Relaxed point defects in BPS3 (R-3)

Each is one defect in a periodic cell, named by the atoms that it adds and removes. Nearby atoms may have rearranged, and its site needn't be the most stable one. Unless it was free, the lattice is the bulk crystal's, which may come from another functional.

S in place of one B atom (B9P10S31, charge +2, atomic moments summing to 0.7 μB), loosely relaxed in r2SCAN+rVV10:
50
Lattice="-5.6623 -3.2691 6.8989 -8.4935 4.9037 0 -5.6623 -6.5383 -6.8989" pbc="T T T"
P -11.345 -3.306 -5.928
B -8.514 -4.897 -5.843
S -6.735 -4.851 -5.108
S -9.448 -3.397 -5.097
S -12.205 -1.587 -5.1
S -7.729 -6.724 -1.852
S -13.136 -3.322 -1.883
S -10.526 -8.105 -1.752
S -10.489 -5.043 -1.782
S -7.429 -3.164 -1.768
S -10.185 -1.741 -1.795
S -7.632 -0.08 -1.769
S -10.361 1.861 -1.82
S -13.147 -6.565 -1.716
S -16.166 -5.013 -1.712
S -4.563 -1.466 -1.694
S -12.779 0.324 -1.664
S -14.236 -1.637 -1.247
B -11.384 -6.564 -0.986
B -8.416 -1.667 -1.024
B -2.797 -1.56 -0.986
P -17.161 -3.423 -0.897
P -11.213 -3.308 -0.949
P -5.526 -3.112 -0.93
P -8.482 1.624 -0.936
P -8.474 -1.639 0.927
P -11.351 -6.544 0.96
B -17.08 -3.297 1.036
B -11.318 -3.311 0.992
B -5.608 -3.191 1.009
P -2.807 -1.619 0.966
B -8.503 1.612 1.013
P -14.209 -1.655 1.061
S -6.59 -4.81 1.576
S -12.252 -1.704 1.597
S -9.428 -6.649 1.744
S -12.202 -4.818 1.742
S -15.221 -3.3 1.668
S -9.382 0.051 1.702
S -9.572 -3.214 1.752
S -6.604 -1.776 1.816
S -3.697 0.073 1.767
S -6.732 1.631 1.756
S -12.373 1.71 1.807
S -9.398 3.129 1.77
S -13.088 -0.073 5.141
S -7.581 -3.288 5.219
S -10.399 -1.515 5.172
B -11.34 -0.036 5.921
P -8.511 -1.624 6.012

B in place of one S atom (B11P10S29, charge +1), loosely relaxed in r2SCAN+rVV10:
50
Lattice="-5.6623 -3.2691 6.8989 -8.4935 4.9037 0 -5.6623 -6.5383 -6.8989" pbc="T T T"
P -11.267 -3.352 -5.974
B -8.485 -4.96 -5.908
B -11.457 -1.487 -5.62
S -6.719 -4.876 -5.161
S -9.388 -3.454 -5.132
S -13.104 -6.603 -1.762
S -13.236 -3.151 -1.773
S -7.583 -3.147 -1.753
S -10.282 -1.682 -1.771
S -4.609 -1.7 -1.771
S -13.318 -0.094 -1.753
S -10.424 -8.072 -1.691
S -7.457 -6.584 -1.706
S -10.473 -4.987 -1.719
S -7.625 -0.077 -1.727
S -10.394 1.736 -1.737
S -16.102 -4.967 -1.65
B -11.348 -6.532 -0.995
P -5.675 -3.277 -0.951
B -14.155 -1.652 -1.016
B -2.842 -1.652 -1.026
B -8.506 -1.631 -1.024
P -17.017 -3.252 -0.892
P -11.333 -3.269 -0.944
P -8.488 1.626 -0.927
P -11.388 -6.512 0.946
P -14.149 -1.62 0.922
P -8.512 -1.635 0.922
P -2.859 -1.644 0.916
B -11.341 -3.268 1.004
B -5.672 -3.272 0.994
B -8.515 1.645 1.016
B -17.08 -3.148 1.113
S -12.253 -4.798 1.727
S -6.548 -4.839 1.711
S -9.571 -3.217 1.741
S -6.605 -1.766 1.733
S -9.359 0.079 1.74
S -3.723 0.058 1.714
S -12.398 1.668 1.736
S -9.438 3.165 1.729
S -9.521 -6.597 1.824
S -15.3 -3.19 1.83
S -12.272 -1.762 1.756
S -6.782 1.764 1.85
S -7.637 -3.373 5.138
S -10.387 -1.523 5.119
S -13.097 -0.037 5.164
P -8.482 -1.667 5.945
B -11.321 -0.033 5.861

B in place of one S atom (B11P10S29, charge -3), relaxed in r2SCAN+rVV10:
50
Lattice="-5.6623 -3.2691 6.8989 -8.4935 4.9037 0 -5.6623 -6.5383 -6.8989" pbc="T T T"
P -11.215 -3.389 -6.267
B -8.496 -4.946 -6.043
S -9.322 -3.354 -5.442
B -12.28 -2.024 -5.444
S -6.741 -4.855 -5.315
S -13.951 -2.915 -5.108
S -10.995 -1.064 -4.39
S -13.073 -6.575 -1.857
S -16.128 -4.892 -1.865
S -10.368 -7.934 -1.765
S -7.706 -0.007 -1.758
S -10.383 1.784 -1.758
S -10.487 -4.863 -1.725
S -4.65 -1.682 -1.739
S -13.399 -0.036 -1.675
S -7.459 -6.581 -1.557
S -13.219 -3.072 -1.606
S -7.641 -3.06 -1.643
S -10.308 -1.557 -1.479
B -11.342 -6.447 -1.05
B -2.881 -1.654 -0.977
P -5.717 -3.228 -0.863
B -8.489 -1.516 -0.891
P -8.464 1.771 -0.941
P -17.005 -3.334 -0.789
P -11.331 -3.209 -0.794
B -14.183 -1.582 -0.806
P -11.415 -6.46 0.886
P -2.67 -1.714 0.958
B -8.098 1.876 1.034
B -17.535 -3.654 1.051
B -5.714 -3.274 1.066
B -11.328 -3.183 1.134
P -14.249 -1.768 1.124
P -8.465 -1.447 1.05
S -6.31 1.305 1.146
S -9.577 -6.81 1.672
S -12.184 -1.632 1.742
S -3.611 0.071 1.665
S -12.436 1.705 1.714
S -12.199 -4.755 1.808
S -6.552 -4.84 1.765
S -9.515 -3.098 1.788
S -9.211 0.399 1.771
S -6.585 -1.748 1.864
S -10.274 -1.483 4.815
S -13.03 -0.042 4.95
S -7.631 -3.418 5.085
B -11.216 -0.021 5.625
P -8.458 -1.674 5.808

B in place of one S atom (B11P10S29, charge -2, atomic moments summing to 0.7 μB), loosely relaxed in r2SCAN+rVV10:
50
Lattice="-5.6623 -3.2691 6.8989 -8.4935 4.9037 0 -5.6623 -6.5383 -6.8989" pbc="T T T"
P -11.279 -3.393 -6.294
B -8.52 -4.856 -6.061
S -9.39 -3.286 -5.45
B -12.436 -2.072 -5.509
S -6.782 -4.808 -5.308
S -14.059 -3.062 -5.105
S -11.256 -1.173 -4.331
S -13.068 -6.54 -1.87
S -16.142 -4.894 -1.864
S -10.37 -7.928 -1.77
S -7.676 -0.035 -1.803
S -10.464 -4.86 -1.73
S -4.609 -1.659 -1.718
S -10.388 1.78 -1.736
S -13.214 -3.077 -1.583
S -7.578 -3.085 -1.629
S -13.371 -0.051 -1.648
S -7.464 -6.587 -1.497
S -10.256 -1.573 -1.483
B -11.336 -6.433 -1.057
B -2.816 -1.594 -1.024
P -8.445 1.72 -0.982
B -8.44 -1.541 -0.903
P -17.022 -3.35 -0.771
P -11.311 -3.209 -0.8
P -5.658 -3.233 -0.845
B -14.17 -1.589 -0.777
P -11.413 -6.436 0.88
P -2.749 -1.568 0.925
P -8.424 -1.498 1.036
B -8.135 1.758 0.983
B -17.631 -3.681 1.064
B -11.294 -3.187 1.13
B -5.64 -3.249 1.088
S -6.32 1.286 1.149
P -14.205 -1.747 1.156
S -9.585 -6.805 1.67
S -3.624 0.148 1.689
S -12.323 1.758 1.746
S -6.457 -4.799 1.827
S -12.189 -4.743 1.818
S -9.474 -3.134 1.778
S -12.141 -1.634 1.752
S -9.209 0.317 1.759
S -6.539 -1.741 1.88
S -10.279 -1.475 4.794
S -13.052 -0.054 4.938
S -7.591 -3.359 5.071
B -11.237 -0.027 5.601
P -8.464 -1.625 5.785
